Relaxed structures from a DFT study of these cases:
- a 2-atom Cu cluster on Si(100)-(2×1), with one OH and one H on each dimer, and every OH on the same side of the row
- a single Cu adatom on Si(100)-(2×1), with one OH and one H on each dimer, and every OH on the same side of the row
- a 3-atom Cu cluster on Si(100)-(2×1), with one OH and one H on each dimer, and every OH on the same side of the row
- a 4-atom Cu cluster on Si(100)-(2×1), with one OH and one H on each dimer, and every OH on the same side of the row
- a 5-atom Cu cluster on Si(100)-(2×1), with one OH and one H on each dimer, and every OH on the same side of the row
- a 6-atom Cu cluster on Si(100)-(2×1), with one OH and one H on each dimer, and every OH on the same side of the row

They can include metastable forms and reference structures, such as a clean host or a free molecule. Learned potentials proposed many of the starting structures, and made any amorphous part.

A slab (Cu4H24O4Si56), relaxed in r2SCAN+rVV10 with the first 32 atoms held:
88
Lattice="10.8715 0 0 0 10.8715 0 0 0 29.5" pbc="T T F"
H 0.806 0.806 2.006
H 6.239 0.804 2
H 1.912 1.912 2.006
H 7.35 1.914 2
H 3.524 3.524 2.006
H 8.957 3.522 2
H 4.63 4.63 2.006
H 10.068 4.632 2
H 0.804 6.239 2
H 6.242 6.242 2.006
H 7.348 7.348 2.006
H 1.914 7.35 2
H 3.522 8.957 2
H 8.959 8.959 2.006
H 4.632 10.068 2
H 10.066 10.066 2.006
Si 0 0 2.928
Si 5.436 0 2.928
Si 2.718 2.718 2.928
Si 8.154 2.718 2.928
Si 0 5.436 2.928
Si 5.436 5.436 2.928
Si 2.718 8.154 2.928
Si 8.154 8.154 2.928
Si 4.077 1.359 4.287
Si 9.513 1.359 4.287
Si 1.359 4.077 4.287
Si 6.795 4.077 4.287
Si 4.077 6.795 4.287
Si 9.513 6.795 4.287
Si 1.359 9.513 4.287
Si 6.795 9.513 4.287
Si 8.136 0.017 5.639
Si 5.454 2.703 5.636
Si 10.848 2.738 5.641
Si 8.167 5.415 5.649
Si 5.421 8.171 5.649
Si 2.741 10.854 5.636
Si 2.698 5.461 5.654
Si 0.02 8.135 5.651
Si 1.358 1.357 6.913
Si 4.089 4.083 6.933
Si 6.795 6.792 6.945
Si 9.507 9.51 6.936
Si 6.79 1.359 7.043
Si 9.519 4.084 7.075
Si 1.363 6.806 7.09
Si 4.086 9.526 7.064
Si 2.719 2.718 8.225
Si 0.039 10.844 8.245
Si 5.443 5.427 8.284
Si 8.16 8.147 8.265
Si 8.163 2.693 8.433
Si 5.461 0.014 8.46
Si 10.856 5.441 8.473
Si 2.746 8.175 8.472
Si 1.443 4.031 9.683
Si 4.158 6.766 9.745
Si 9.46 6.862 9.737
Si 1.339 9.583 9.745
Si 9.708 1.246 9.803
Si 4.001 1.46 9.753
Si 6.744 4.195 9.838
Si 6.919 9.491 9.778
Cu 7.866 2.261 10.636
Cu 6.059 0.695 10.727
Si 2.262 0.498 10.994
Si 0.605 2.247 10.959
Si 4.867 3.28 10.979
Si 3.153 5.009 10.951
Si 7.653 6.022 10.997
Si 5.933 7.72 10.977
Si 10.472 8.587 10.964
Si 8.767 10.286 11.033
H 0.021 8.15 12.328
H 2.674 0.117 12.378
H 8.027 5.666 12.4
Cu 6.546 2.487 12.452
O 0.088 2.788 12.503
O 2.51 5.347 12.456
O 5.377 8.103 12.5
Cu 8.902 2.83 12.643
H 5.037 3.15 12.581
O 8.508 10.465 12.663
H 8.049 0.433 12.86
H 0.63 3.504 12.863
H 3.008 5.96 13.006
H 5.966 8.655 13.025

A slab (Cu4H24O4Si56), relaxed in r2SCAN+rVV10 with the first 32 atoms held:
88
Lattice="10.8715 0 0 0 10.8715 0 0 0 29.5" pbc="T T F"
H 0.806 0.806 2.006
H 6.239 0.804 2
H 1.912 1.912 2.006
H 7.35 1.914 2
H 3.524 3.524 2.006
H 8.957 3.522 2
H 4.63 4.63 2.006
H 10.068 4.632 2
H 0.804 6.239 2
H 6.242 6.242 2.006
H 7.348 7.348 2.006
H 1.914 7.35 2
H 3.522 8.957 2
H 8.959 8.959 2.006
H 4.632 10.068 2
H 10.066 10.066 2.006
Si 0 0 2.928
Si 5.436 0 2.928
Si 2.718 2.718 2.928
Si 8.154 2.718 2.928
Si 0 5.436 2.928
Si 5.436 5.436 2.928
Si 2.718 8.154 2.928
Si 8.154 8.154 2.928
Si 4.077 1.359 4.287
Si 9.513 1.359 4.287
Si 1.359 4.077 4.287
Si 6.795 4.077 4.287
Si 4.077 6.795 4.287
Si 9.513 6.795 4.287
Si 1.359 9.513 4.287
Si 6.795 9.513 4.287
Si 5.452 2.696 5.644
Si 2.702 5.449 5.64
Si 8.179 5.42 5.623
Si 0.025 8.12 5.639
Si 5.409 8.18 5.646
Si 8.135 0.017 5.65
Si 10.853 2.744 5.651
Si 2.725 10.869 5.652
Si 4.073 4.073 6.935
Si 6.819 6.806 6.902
Si 9.523 9.497 6.923
Si 1.373 1.396 6.963
Si 6.786 1.358 7.076
Si 9.508 4.099 7.061
Si 1.347 6.761 7.067
Si 4.067 9.526 7.078
Si 5.501 5.406 8.191
Si 0.031 10.837 8.23
Si 2.727 2.76 8.325
Si 8.166 8.142 8.259
Si 8.165 2.725 8.442
Si 2.721 8.111 8.441
Si 5.403 0.013 8.474
Si 0.003 5.417 8.492
Si 9.561 1.255 9.653
Si 6.721 4.103 9.719
Si 4.263 6.686 9.682
Si 6.827 9.445 9.689
Si 3.989 1.416 9.769
Si 1.309 3.915 9.82
Si 9.471 6.856 9.784
Si 1.292 9.564 9.796
Cu 2.255 7.447 10.7
Si 7.591 5.932 10.913
Si 10.243 8.798 10.923
Si 8.524 10.463 10.902
Si 2.2 0.482 10.998
Si 0.413 2.092 10.98
Si 4.965 3.167 10.977
Si 5.934 7.693 10.959
Si 3.484 5.066 11.221
Cu 1.235 5.37 11.523
Cu 9.765 5.594 11.859
H 5.449 2.751 12.326
H 8.083 5.508 12.345
Cu 0.499 7.363 12.329
O 8.015 0.034 12.421
H 2.583 0.093 12.387
O 10.759 2.419 12.522
O 5.403 8.145 12.463
H 10.436 8.679 12.524
H 10.738 3.378 12.709
O 3.998 5.388 12.78
H 8.564 0.686 12.871
H 5.878 8.875 12.873
H 3.716 6.248 13.119

A slab (Cu4H24O4Si56), relaxed in r2SCAN+rVV10 with the first 32 atoms held:
88
Lattice="10.8715 0 0 0 10.8715 0 0 0 29.5" pbc="T T F"
H 0.806 0.806 2.006
H 6.239 0.804 2
H 1.912 1.912 2.006
H 7.35 1.914 2
H 3.524 3.524 2.006
H 8.957 3.522 2
H 4.63 4.63 2.006
H 10.068 4.632 2
H 0.804 6.239 2
H 6.242 6.242 2.006
H 7.348 7.348 2.006
H 1.914 7.35 2
H 3.522 8.957 2
H 8.959 8.959 2.006
H 4.632 10.068 2
H 10.066 10.066 2.006
Si 0 0 2.928
Si 5.436 0 2.928
Si 2.718 2.718 2.928
Si 8.154 2.718 2.928
Si 0 5.436 2.928
Si 5.436 5.436 2.928
Si 2.718 8.154 2.928
Si 8.154 8.154 2.928
Si 4.077 1.359 4.287
Si 9.513 1.359 4.287
Si 1.359 4.077 4.287
Si 6.795 4.077 4.287
Si 4.077 6.795 4.287
Si 9.513 6.795 4.287
Si 1.359 9.513 4.287
Si 6.795 9.513 4.287
Si 8.137 0.015 5.647
Si 5.448 2.696 5.635
Si 8.178 5.417 5.644
Si 2.693 5.469 5.647
Si 0.027 8.135 5.647
Si 5.413 8.173 5.636
Si 2.736 10.851 5.636
Si 10.851 2.735 5.652
Si 1.356 1.341 6.934
Si 4.068 4.076 6.915
Si 6.795 6.8 6.923
Si 9.524 9.511 6.937
Si 6.784 1.356 7.06
Si 9.513 4.083 7.081
Si 1.365 6.81 7.098
Si 4.067 9.504 7.053
Si 2.705 2.719 8.234
Si 5.473 5.393 8.229
Si 8.157 8.15 8.246
Si 0.033 10.832 8.28
Si 8.134 2.705 8.444
Si 5.42 10.846 8.439
Si 0.011 5.452 8.474
Si 2.756 8.152 8.496
Si 9.534 1.267 9.674
Si 1.407 4.006 9.716
Si 6.721 4.087 9.736
Si 9.414 6.825 9.724
Si 3.967 1.431 9.756
Si 4.179 6.565 9.773
Si 6.838 9.374 9.773
Si 1.289 9.55 9.893
Cu 4.831 10.239 10.686
Cu 3.278 8.362 10.793
Si 0.344 2.301 10.927
Si 10.204 8.681 10.933
Si 2.091 0.656 10.959
Si 4.938 3.165 10.985
Si 3.201 4.827 11.008
Si 7.693 5.827 10.964
Si 5.994 7.534 11.035
Si 8.552 10.433 10.969
Cu 1.343 8.353 12.114
H 8.153 5.411 12.321
H 5.346 2.744 12.358
O 10.627 2.712 12.429
H 10.558 8.268 12.431
Cu 3.137 9.985 12.368
O 8.1 0.07 12.476
H 2.287 0.513 12.56
O 2.76 5.237 12.551
H 2.699 6.198 12.696
O 5.85 7.729 12.67
H 8.626 0.783 12.854
H 0.293 3.318 12.949
H 5.176 8.385 12.909

A slab (Cu4H24O4Si56), relaxed in r2SCAN+rVV10 with the first 32 atoms held:
88
Lattice="10.8715 0 0 0 10.8715 0 0 0 29.5" pbc="T T F"
H 0.806 0.806 2.006
H 6.239 0.804 2
H 1.912 1.912 2.006
H 7.35 1.914 2
H 3.524 3.524 2.006
H 8.957 3.522 2
H 4.63 4.63 2.006
H 10.068 4.632 2
H 0.804 6.239 2
H 6.242 6.242 2.006
H 7.348 7.348 2.006
H 1.914 7.35 2
H 3.522 8.957 2
H 8.959 8.959 2.006
H 4.632 10.068 2
H 10.066 10.066 2.006
Si 0 0 2.928
Si 5.436 0 2.928
Si 2.718 2.718 2.928
Si 8.154 2.718 2.928
Si 0 5.436 2.928
Si 5.436 5.436 2.928
Si 2.718 8.154 2.928
Si 8.154 8.154 2.928
Si 4.077 1.359 4.287
Si 9.513 1.359 4.287
Si 1.359 4.077 4.287
Si 6.795 4.077 4.287
Si 4.077 6.795 4.287
Si 9.513 6.795 4.287
Si 1.359 9.513 4.287
Si 6.795 9.513 4.287
Si 5.452 2.703 5.64
Si 10.852 2.73 5.63
Si 8.166 5.418 5.641
Si 2.699 5.455 5.645
Si 0.007 8.139 5.639
Si 5.424 8.174 5.65
Si 2.752 10.853 5.645
Si 8.132 0.023 5.653
Si 1.357 1.354 6.914
Si 4.08 4.079 6.932
Si 6.792 6.789 6.947
Si 9.501 9.505 6.944
Si 9.499 4.055 7.044
Si 6.811 1.39 7.078
Si 1.367 6.82 7.06
Si 4.112 9.533 7.087
Si 2.707 2.715 8.233
Si 0.037 10.837 8.239
Si 5.449 5.414 8.271
Si 8.143 8.148 8.282
Si 10.853 5.424 8.396
Si 2.732 8.173 8.447
Si 5.479 0.047 8.51
Si 8.174 2.724 8.523
Si 3.982 1.43 9.729
Si 1.383 3.977 9.717
Si 4.131 6.748 9.684
Si 1.335 9.566 9.729
Si 9.692 1.191 9.808
Si 9.405 6.824 9.764
Si 6.886 9.426 9.819
Si 6.7 4.153 9.866
Cu 7.271 0.877 10.219
Cu 10.006 4.591 10.445
Cu 8.496 2.89 10.932
Si 4.724 3.334 10.901
Si 3.073 5.061 10.924
Si 2.283 0.442 11.002
Si 0.584 2.169 11.037
Si 7.556 6.01 11.04
Si 5.816 7.713 11.017
Si 10.498 8.508 10.952
Si 8.841 10.207 11.105
Cu 6.495 2.342 11.953
H 0.039 8.095 12.325
H 2.776 10.86 12.336
H 5.026 2.98 12.439
O 2.68 5.649 12.429
H 7.892 5.744 12.468
O 5.268 8.229 12.492
O 0.424 2.515 12.655
O 8.667 10.449 12.726
H 10.482 3.009 12.836
H 8.129 0.356 12.938
H 4.55 7.716 12.877
H 2.144 5.073 12.984

A slab (Cu4H24O4Si56), relaxed in r2SCAN+rVV10 with the first 32 atoms held:
88
Lattice="10.8715 0 0 0 10.8715 0 0 0 29.5" pbc="T T F"
H 0.806 0.806 2.006
H 6.239 0.804 2
H 1.912 1.912 2.006
H 7.35 1.914 2
H 3.524 3.524 2.006
H 8.957 3.522 2
H 4.63 4.63 2.006
H 10.068 4.632 2
H 0.804 6.239 2
H 6.242 6.242 2.006
H 7.348 7.348 2.006
H 1.914 7.35 2
H 3.522 8.957 2
H 8.959 8.959 2.006
H 4.632 10.068 2
H 10.066 10.066 2.006
Si 0 0 2.928
Si 5.436 0 2.928
Si 2.718 2.718 2.928
Si 8.154 2.718 2.928
Si 0 5.436 2.928
Si 5.436 5.436 2.928
Si 2.718 8.154 2.928
Si 8.154 8.154 2.928
Si 4.077 1.359 4.287
Si 9.513 1.359 4.287
Si 1.359 4.077 4.287
Si 6.795 4.077 4.287
Si 4.077 6.795 4.287
Si 9.513 6.795 4.287
Si 1.359 9.513 4.287
Si 6.795 9.513 4.287
Si 8.143 0.019 5.632
Si 5.458 2.701 5.64
Si 8.169 5.423 5.641
Si 0.016 8.122 5.647
Si 5.42 8.173 5.645
Si 2.74 10.861 5.64
Si 10.851 2.74 5.65
Si 2.7 5.448 5.65
Si 1.374 1.373 6.937
Si 4.092 4.082 6.941
Si 6.801 6.802 6.937
Si 9.518 9.518 6.923
Si 6.822 1.372 7.048
Si 9.486 4.065 7.074
Si 1.34 6.765 7.084
Si 4.065 9.507 7.066
Si 0.047 10.839 8.236
Si 2.732 2.732 8.273
Si 5.469 5.423 8.265
Si 8.154 8.178 8.255
Si 5.465 0.014 8.412
Si 2.706 8.14 8.444
Si 8.156 2.702 8.519
Si 10.823 5.402 8.507
Si 4.143 6.748 9.673
Si 9.442 6.894 9.741
Si 1.317 9.541 9.726
Si 9.7 1.191 9.803
Si 4.051 1.46 9.751
Si 1.457 3.997 9.805
Si 6.91 9.5 9.766
Si 6.739 4.183 9.863
Cu 9.995 3.621 10.201
Cu 6.279 0.866 10.473
Cu 7.993 2.374 10.921
Si 7.531 6.163 10.92
Si 2.369 0.381 10.953
Si 4.891 3.294 11.019
Si 3.204 5.046 10.989
Si 5.8 7.816 10.952
Si 10.451 8.59 11.003
Si 0.684 2.055 11.091
Si 8.745 10.307 11.06
Cu 8.525 4.377 11.945
H 0.047 8.095 12.332
H 2.785 10.844 12.326
O 5.263 8.313 12.434
H 5.128 2.982 12.459
O 2.853 5.695 12.484
H 7.895 5.839 12.451
O 0.462 2.303 12.712
O 8.519 10.52 12.682
H 4.572 7.769 12.829
H 7.933 0.39 12.893
H 10.492 2.752 12.899
H 2.415 5.115 13.114

A slab (Cu4H24O4Si56), relaxed in r2SCAN+rVV10 with the first 32 atoms held:
88
Lattice="10.8715 0 0 0 10.8715 0 0 0 29.5" pbc="T T F"
H 0.806 0.806 2.006
H 6.239 0.804 2
H 1.912 1.912 2.006
H 7.35 1.914 2
H 3.524 3.524 2.006
H 8.957 3.522 2
H 4.63 4.63 2.006
H 10.068 4.632 2
H 0.804 6.239 2
H 6.242 6.242 2.006
H 7.348 7.348 2.006
H 1.914 7.35 2
H 3.522 8.957 2
H 8.959 8.959 2.006
H 4.632 10.068 2
H 10.066 10.066 2.006
Si 0 0 2.928
Si 5.436 0 2.928
Si 2.718 2.718 2.928
Si 8.154 2.718 2.928
Si 0 5.436 2.928
Si 5.436 5.436 2.928
Si 2.718 8.154 2.928
Si 8.154 8.154 2.928
Si 4.077 1.359 4.287
Si 9.513 1.359 4.287
Si 1.359 4.077 4.287
Si 6.795 4.077 4.287
Si 4.077 6.795 4.287
Si 9.513 6.795 4.287
Si 1.359 9.513 4.287
Si 6.795 9.513 4.287
Si 8.147 0.01 5.641
Si 5.463 2.695 5.639
Si 10.844 2.739 5.639
Si 2.692 5.464 5.637
Si 5.421 8.171 5.644
Si 2.741 10.846 5.64
Si 8.167 5.424 5.655
Si 0.012 8.139 5.652
Si 1.349 1.351 6.908
Si 4.079 4.085 6.903
Si 6.799 6.814 6.956
Si 9.505 9.509 6.962
Si 6.812 1.347 7.054
Si 9.504 4.07 7.077
Si 1.355 6.799 7.074
Si 4.085 9.507 7.068
Si 2.707 2.728 8.194
Si 5.418 5.442 8.244
Si 8.138 8.173 8.321
Si 0.018 10.869 8.263
Si 5.46 10.864 8.443
Si 8.156 2.695 8.473
Si 10.868 5.428 8.462
Si 2.737 8.14 8.467
Si 4.053 1.477 9.619
Si 1.443 4.006 9.683
Si 6.664 4.085 9.681
Si 4.129 6.7 9.742
Si 9.467 6.847 9.747
Si 1.318 9.554 9.727
Si 9.603 1.294 9.755
Si 6.835 9.5 9.839
Si 2.228 0.532 10.846
Si 0.528 2.249 10.943
Si 3.226 4.867 10.948
Si 7.613 5.95 10.874
Si 5.898 7.63 10.981
Si 10.432 8.605 10.961
Si 8.789 10.348 11.007
Si 4.923 3.156 11.102
Cu 4.361 0.78 11.861
Cu 7.175 3.95 12.002
Cu 6.425 10.463 12
H 2.786 0.211 12.295
O 2.582 5.231 12.447
H 7.926 5.44 12.352
H 10.811 8.242 12.357
Cu 6.265 1.907 12.54
O 0.115 2.688 12.485
O 5.519 7.854 12.592
O 8.597 10.661 12.655
H 4.958 8.622 12.779
H 8.515 0.729 12.896
H 7.698 2.627 12.868
H 0.664 3.375 12.879
H 3.202 5.577 13.097

A slab (Cu4H24O4Si56), relaxed in PBEsol with the first 32 atoms held:
88
Lattice="10.8715 0 0 0 10.8715 0 0 0 29.5" pbc="T T F"
H 0.806 0.806 2.006
H 6.239 0.804 2
H 1.912 1.912 2.006
H 7.35 1.914 2
H 3.524 3.524 2.006
H 8.957 3.522 2
H 4.63 4.63 2.006
H 10.068 4.632 2
H 0.804 6.239 2
H 6.242 6.242 2.006
H 7.348 7.348 2.006
H 1.914 7.35 2
H 3.522 8.957 2
H 8.959 8.959 2.006
H 4.632 10.068 2
H 10.066 10.066 2.006
Si 0 0 2.928
Si 5.436 0 2.928
Si 2.718 2.718 2.928
Si 8.154 2.718 2.928
Si 0 5.436 2.928
Si 5.436 5.436 2.928
Si 2.718 8.154 2.928
Si 8.154 8.154 2.928
Si 4.077 1.359 4.287
Si 9.513 1.359 4.287
Si 1.359 4.077 4.287
Si 6.795 4.077 4.287
Si 4.077 6.795 4.287
Si 9.513 6.795 4.287
Si 1.359 9.513 4.287
Si 6.795 9.513 4.287
Si 2.723 -0.001 5.647
Si 8.135 0.017 5.649
Si 5.454 2.694 5.639
Si 10.85 2.746 5.649
Si 8.18 5.423 5.621
Si 2.701 5.451 5.634
Si 0.022 8.121 5.635
Si 5.408 8.181 5.643
Si 4.075 4.074 6.923
Si 6.823 6.814 6.898
Si 9.522 9.496 6.922
Si 1.371 1.396 6.956
Si 6.785 1.357 7.07
Si 9.512 4.106 7.058
Si 1.343 6.76 7.055
Si 4.067 9.531 7.066
Si 5.509 5.402 8.178
Si 0.043 10.825 8.226
Si 2.735 2.754 8.309
Si 8.171 8.141 8.266
Si 8.165 2.728 8.426
Si 2.721 8.113 8.418
Si 5.403 0.011 8.465
Si 0.015 5.417 8.491
Si 9.56 1.253 9.623
Si 6.716 4.092 9.705
Si 4.253 6.685 9.656
Si 6.816 9.443 9.686
Si 3.985 1.406 9.754
Si 1.32 3.904 9.801
Si 9.481 6.846 9.779
Si 1.299 9.545 9.795
Cu 2.219 7.408 10.641
Si 7.584 5.928 10.885
Si 5.926 7.681 10.944
Si 10.223 8.811 10.892
Si 8.514 10.478 10.886
Si 2.192 0.482 10.982
Si 0.405 2.087 10.959
Si 4.947 3.17 10.951
Si 3.453 5.055 11.172
Cu 1.199 5.354 11.5
Cu 9.739 5.586 11.833
H 5.426 2.764 12.317
H 8.083 5.501 12.337
Cu 0.468 7.367 12.273
H 2.584 0.103 12.384
O 8.035 0.071 12.415
O 10.742 2.45 12.499
O 5.395 8.111 12.465
H 10.418 8.678 12.512
H 10.705 3.438 12.622
H 8.606 0.746 12.828
O 3.928 5.377 12.75
H 5.884 8.842 12.879
H 3.682 6.271 13.059

A slab (Cu4H24O4Si56), relaxed in rev-vdW-DF2 with the first 32 atoms held:
88
Lattice="10.8715 0 0 0 10.8715 0 0 0 29.5" pbc="T T F"
H 0.806 0.806 2.006
H 6.239 0.804 2
H 1.912 1.912 2.006
H 7.35 1.914 2
H 3.524 3.524 2.006
H 8.957 3.522 2
H 4.63 4.63 2.006
H 10.068 4.632 2
H 0.804 6.239 2
H 6.242 6.242 2.006
H 7.348 7.348 2.006
H 1.914 7.35 2
H 3.522 8.957 2
H 8.959 8.959 2.006
H 4.632 10.068 2
H 10.066 10.066 2.006
Si 0 0 2.928
Si 5.436 0 2.928
Si 2.718 2.718 2.928
Si 8.154 2.718 2.928
Si 0 5.436 2.928
Si 5.436 5.436 2.928
Si 2.718 8.154 2.928
Si 8.154 8.154 2.928
Si 4.077 1.359 4.287
Si 9.513 1.359 4.287
Si 1.359 4.077 4.287
Si 6.795 4.077 4.287
Si 4.077 6.795 4.287
Si 9.513 6.795 4.287
Si 1.359 9.513 4.287
Si 6.795 9.513 4.287
Si 8.18 5.422 5.633
Si 0.024 8.121 5.649
Si 8.135 0.017 5.659
Si 5.45 2.698 5.653
Si 10.854 2.744 5.662
Si 2.699 5.451 5.652
Si 5.41 8.178 5.656
Si 2.724 10.869 5.663
Si 6.823 6.807 6.922
Si 9.522 9.497 6.94
Si 1.374 1.399 6.984
Si 4.072 4.075 6.954
Si 6.785 1.36 7.089
Si 9.512 4.103 7.079
Si 1.341 6.76 7.089
Si 4.06 9.519 7.093
Si 5.508 5.402 8.218
Si 8.174 8.138 8.29
Si 0.03 10.838 8.254
Si 2.731 2.762 8.358
Si 5.399 0.01 8.486
Si 8.168 2.729 8.461
Si 0.004 5.418 8.531
Si 2.715 8.103 8.477
Si 9.562 1.264 9.68
Si 4.25 6.672 9.718
Si 6.82 9.448 9.71
Si 3.993 1.405 9.798
Si 6.728 4.098 9.754
Si 9.47 6.849 9.836
Si 1.288 9.561 9.831
Si 1.319 3.926 9.868
Cu 2.256 7.462 10.793
Si 8.512 10.475 10.933
Si 2.207 0.475 11.041
Si 0.418 2.09 11.022
Si 4.988 3.137 11.023
Si 7.582 5.936 10.96
Si 5.922 7.704 10.99
Si 10.235 8.802 10.97
Si 3.51 5.042 11.27
Cu 1.247 5.351 11.627
Cu 9.758 5.567 11.966
H 2.598 0.084 12.438
H 5.489 2.7 12.371
H 8.047 5.516 12.412
Cu 0.496 7.371 12.447
O 7.986 0.054 12.461
O 5.39 8.171 12.508
O 10.748 2.388 12.582
H 10.42 8.711 12.585
H 10.693 3.354 12.781
O 4.058 5.381 12.829
H 8.548 0.706 12.918
H 5.883 8.905 12.915
H 3.822 6.268 13.164

A slab (Cu4H24O4Si56), relaxed in PBEsol with the first 32 atoms held:
88
Lattice="10.8715 0 0 0 10.8715 0 0 0 29.5" pbc="T T F"
H 0.806 0.806 2.006
H 6.239 0.804 2
H 1.912 1.912 2.006
H 7.35 1.914 2
H 3.524 3.524 2.006
H 8.957 3.522 2
H 4.63 4.63 2.006
H 10.068 4.632 2
H 0.804 6.239 2
H 6.242 6.242 2.006
H 7.348 7.348 2.006
H 1.914 7.35 2
H 3.522 8.957 2
H 8.959 8.959 2.006
H 4.632 10.068 2
H 10.066 10.066 2.006
Si 0 0 2.928
Si 5.436 0 2.928
Si 2.718 2.718 2.928
Si 8.154 2.718 2.928
Si 0 5.436 2.928
Si 5.436 5.436 2.928
Si 2.718 8.154 2.928
Si 8.154 8.154 2.928
Si 4.077 1.359 4.287
Si 9.513 1.359 4.287
Si 1.359 4.077 4.287
Si 6.795 4.077 4.287
Si 4.077 6.795 4.287
Si 9.513 6.795 4.287
Si 1.359 9.513 4.287
Si 6.795 9.513 4.287
Si 8.129 0.024 5.65
Si 5.453 2.7 5.637
Si 10.851 2.732 5.624
Si 8.164 5.421 5.634
Si 2.7 5.456 5.641
Si 0.007 8.14 5.634
Si 5.423 8.173 5.647
Si 2.756 10.851 5.641
Si 1.358 1.354 6.902
Si 4.079 4.076 6.927
Si 6.786 6.784 6.942
Si 9.493 9.5 6.935
Si 9.499 4.061 7.03
Si 1.381 6.835 7.048
Si 6.812 1.391 7.077
Si 4.115 9.535 7.083
Si 2.703 2.712 8.227
Si 0.042 10.829 8.217
Si 5.452 5.4 8.269
Si 8.137 8.142 8.276
Si 10.863 5.439 8.361
Si 2.738 8.181 8.45
Si 5.479 0.042 8.51
Si 8.181 2.732 8.513
Si 3.969 1.416 9.721
Si 1.371 3.987 9.689
Si 4.137 6.742 9.675
Si 9.416 6.818 9.739
Si 1.327 9.573 9.724
Si 9.684 1.189 9.766
Si 6.881 9.409 9.819
Si 6.696 4.12 9.857
Cu 7.255 0.872 10.142
Cu 9.956 4.549 10.344
Cu 8.485 2.856 10.945
Si 4.693 3.335 10.87
Si 3.056 5.065 10.906
Si 10.487 8.511 10.936
Si 2.25 0.463 10.993
Si 0.555 2.189 11.007
Si 7.586 5.968 11.009
Si 5.839 7.67 11.013
Si 8.834 10.213 11.072
Cu 6.45 2.311 11.89
H 2.733 0.012 12.344
H 0.029 8.1 12.322
H 5.017 2.959 12.422
O 2.669 5.648 12.422
H 7.927 5.706 12.45
O 5.292 8.153 12.507
O 0.374 2.555 12.627
O 8.659 10.519 12.69
H 8.148 0.476 12.831
H 10.391 3.02 12.766
H 4.551 7.629 12.859
H 2.111 5.061 12.962

A slab (Cu4H24O4Si56), relaxed in rev-vdW-DF2 with the first 32 atoms held:
88
Lattice="10.8715 0 0 0 10.8715 0 0 0 29.5" pbc="T T F"
H 0.806 0.806 2.006
H 6.239 0.804 2
H 1.912 1.912 2.006
H 7.35 1.914 2
H 3.524 3.524 2.006
H 8.957 3.522 2
H 4.63 4.63 2.006
H 10.068 4.632 2
H 0.804 6.239 2
H 6.242 6.242 2.006
H 7.348 7.348 2.006
H 1.914 7.35 2
H 3.522 8.957 2
H 8.959 8.959 2.006
H 4.632 10.068 2
H 10.066 10.066 2.006
Si 0 0 2.928
Si 5.436 0 2.928
Si 2.718 2.718 2.928
Si 8.154 2.718 2.928
Si 0 5.436 2.928
Si 5.436 5.436 2.928
Si 2.718 8.154 2.928
Si 8.154 8.154 2.928
Si 4.077 1.359 4.287
Si 9.513 1.359 4.287
Si 1.359 4.077 4.287
Si 6.795 4.077 4.287
Si 4.077 6.795 4.287
Si 9.513 6.795 4.287
Si 1.359 9.513 4.287
Si 6.795 9.513 4.287
Si 5.455 2.7 5.649
Si 10.85 2.731 5.645
Si 0.006 8.139 5.649
Si 8.133 0.023 5.66
Si 8.168 5.416 5.654
Si 2.698 5.454 5.653
Si 5.424 8.174 5.657
Si 2.749 10.855 5.655
Si 1.355 1.354 6.939
Si 4.08 4.076 6.946
Si 6.794 6.793 6.962
Si 9.502 9.509 6.963
Si 6.818 1.391 7.096
Si 9.492 4.048 7.076
Si 1.36 6.811 7.075
Si 4.11 9.534 7.098
Si 2.713 2.712 8.263
Si 5.448 5.416 8.287
Si 8.145 8.15 8.309
Si 0.028 10.844 8.277
Si 10.85 5.414 8.433
Si 5.488 0.043 8.526
Si 2.727 8.169 8.455
Si 8.175 2.709 8.578
Si 4.122 6.749 9.702
Si 4.003 1.429 9.761
Si 1.382 3.966 9.76
Si 9.404 6.819 9.8
Si 1.339 9.558 9.754
Si 9.684 1.202 9.867
Si 6.705 4.168 9.888
Si 6.888 9.426 9.856
Cu 7.207 0.883 10.35
Cu 9.996 4.575 10.535
Si 2.319 0.411 11.039
Si 4.75 3.333 10.95
Si 3.078 5.058 10.955
Si 10.518 8.49 10.996
Si 0.623 2.131 11.084
Cu 8.469 2.884 11.098
Si 7.545 6.026 11.087
Si 5.794 7.72 11.051
Si 8.856 10.195 11.155
Cu 6.466 2.289 12.154
H 0.073 8.064 12.371
H 2.82 10.816 12.376
H 4.978 3.008 12.514
O 2.693 5.675 12.47
H 7.883 5.749 12.523
O 5.225 8.251 12.529
O 0.453 2.478 12.715
O 8.688 10.419 12.794
H 10.502 2.982 12.89
H 4.511 7.718 12.92
H 8.146 0.333 13.019
H 2.163 5.097 13.044
